Relaxed structures: Fm-3m Au(111) on Pnnm FeP2(001)

4 cells of Au(111) on 1 of FeP2(001), with [1-21] along [100]; the film is strained by −2.3% and −3.3% in the plane and +3.8% along its normal. The learned potential PET-MAD placed the film on the substrate, for up to three pairs of terminations. DFT then relaxed up to 6 Å on each side of the interface, with the rest of the substrate held and the rest of the film rigid, and the same atoms of each slab alone.

The interface (20 Au, 17 Fe and 34 P atoms), relaxed in r2SCAN+rVV10:
71
Lattice="4.9182 0 0 0 5.6211 0 0 0 48" pbc="T T F"
Fe 0.003 0.001 7.126
P 0.801 2.02 7.113
P 4.126 3.601 7.109
P 3.302 0.743 8.311
Fe 2.461 2.813 8.337
P 1.624 4.885 8.308
Fe 0.003 0.002 9.737
P 0.84 2.074 9.714
P 4.081 3.555 9.714
P 3.301 0.731 11.054
Fe 2.46 2.811 11.056
P 1.619 4.89 11.054
Fe 0 0 12.398
P 0.84 2.076 12.398
P 4.078 3.545 12.398
P 3.299 0.735 13.753
Fe 2.459 2.811 13.753
P 1.619 4.886 13.753
Fe 0 0 15.109
P 0.84 2.076 15.109
P 4.078 3.545 15.109
P 3.299 0.735 16.464
Fe 2.459 2.811 16.464
P 1.619 4.886 16.464
Fe 0 0 17.82
P 0.84 2.076 17.82
P 4.078 3.545 17.82
P 3.299 0.735 19.175
Fe 2.459 2.811 19.175
P 1.619 4.886 19.175
Fe 0 0 20.53
P 0.84 2.076 20.53
P 4.078 3.545 20.53
P 3.299 0.735 21.886
Fe 2.459 2.811 21.886
P 1.619 4.886 21.886
Fe 0 0 23.241
P 0.84 2.076 23.241
P 4.078 3.545 23.241
P 3.302 0.728 24.615
Fe 2.458 2.805 24.596
P 1.613 4.883 24.613
P 0.837 2.058 25.934
P 4.077 3.54 25.926
Fe 4.915 5.611 25.953
Fe 2.455 2.793 27.284
P 3.301 0.717 27.387
P 1.602 4.87 27.389
P 0.827 2.042 28.613
P 4.091 3.539 28.552
Fe 4.901 5.587 28.663
Au 3.826 0.972 30.917
Au 3.822 3.81 30.931
Au 1.386 5.189 30.915
Au 1.372 2.363 30.954
Au 3.018 2.317 33.381
Au 0.558 3.712 33.425
Au 3.014 5.122 33.414
Au 0.557 0.902 33.455
Au 2.211 0.879 35.867
Au 4.67 2.285 35.867
Au 2.211 3.69 35.867
Au 4.67 5.095 35.867
Au 3.852 0.873 38.338
Au 1.392 2.279 38.338
Au 3.852 3.684 38.338
Au 1.392 5.089 38.338
Au 0.574 0.874 40.873
Au 3.033 2.279 40.873
Au 0.574 3.684 40.873
Au 3.033 5.09 40.873

The slab of Pnnm FeP2(001) alone (17 Fe and 34 P atoms), relaxed in r2SCAN+rVV10:
51
Lattice="4.9182 0 0 0 5.6211 0 0 0 34.56" pbc="T T F"
Fe 0.003 0.001 6.587
P 0.801 2.02 6.574
P 4.126 3.601 6.57
P 3.302 0.743 7.772
Fe 2.461 2.813 7.798
P 1.624 4.885 7.769
Fe 0.003 0.002 9.198
P 0.84 2.074 9.175
P 4.081 3.555 9.175
P 3.301 0.731 10.515
Fe 2.46 2.811 10.517
P 1.619 4.89 10.515
Fe 0 0 11.859
P 0.84 2.076 11.859
P 4.078 3.545 11.859
P 3.299 0.735 13.214
Fe 2.459 2.811 13.214
P 1.619 4.886 13.214
Fe 0 0 14.57
P 0.84 2.076 14.57
P 4.078 3.545 14.57
P 3.299 0.735 15.925
Fe 2.459 2.811 15.925
P 1.619 4.886 15.925
Fe 0 0 17.28
P 0.84 2.076 17.28
P 4.078 3.545 17.28
P 3.299 0.735 18.636
Fe 2.459 2.811 18.636
P 1.619 4.886 18.636
Fe 0 0 19.991
P 0.84 2.076 19.991
P 4.078 3.545 19.991
P 3.299 0.735 21.346
Fe 2.459 2.811 21.346
P 1.619 4.886 21.346
Fe 0 0 22.702
P 0.84 2.076 22.702
P 4.078 3.545 22.702
P 3.301 0.737 24.056
Fe 2.459 2.811 24.064
P 1.617 4.884 24.057
Fe 0 0 25.396
P 0.843 2.073 25.418
P 4.075 3.547 25.419
P 3.316 0.741 26.8
Fe 2.459 2.81 26.795
P 1.602 4.88 26.8
P 0.789 2.031 28.078
P 4.129 3.589 28.079
Fe 4.918 5.62 28.05

The strained slab of Fm-3m Au(111) alone (20 Au atoms), relaxed in r2SCAN+rVV10:
20
Lattice="4.9182 0 0 0 5.6211 0 0 0 23.04" pbc="T T F"
Au 3.696 0.815 6.604
Au 1.237 2.22 6.604
Au 3.696 3.625 6.604
Au 1.237 5.031 6.604
Au 0.432 0.814 9.099
Au 2.891 2.219 9.099
Au 0.432 3.625 9.099
Au 2.891 5.03 9.099
Au 2.091 0.813 11.521
Au 4.551 2.219 11.521
Au 2.091 3.624 11.521
Au 4.551 5.029 11.521
Au 3.732 0.807 13.992
Au 1.273 2.212 13.992
Au 3.732 3.617 13.992
Au 1.273 5.023 13.992
Au 0.454 0.808 16.527
Au 2.913 2.213 16.527
Au 0.454 3.618 16.527
Au 2.913 5.023 16.527
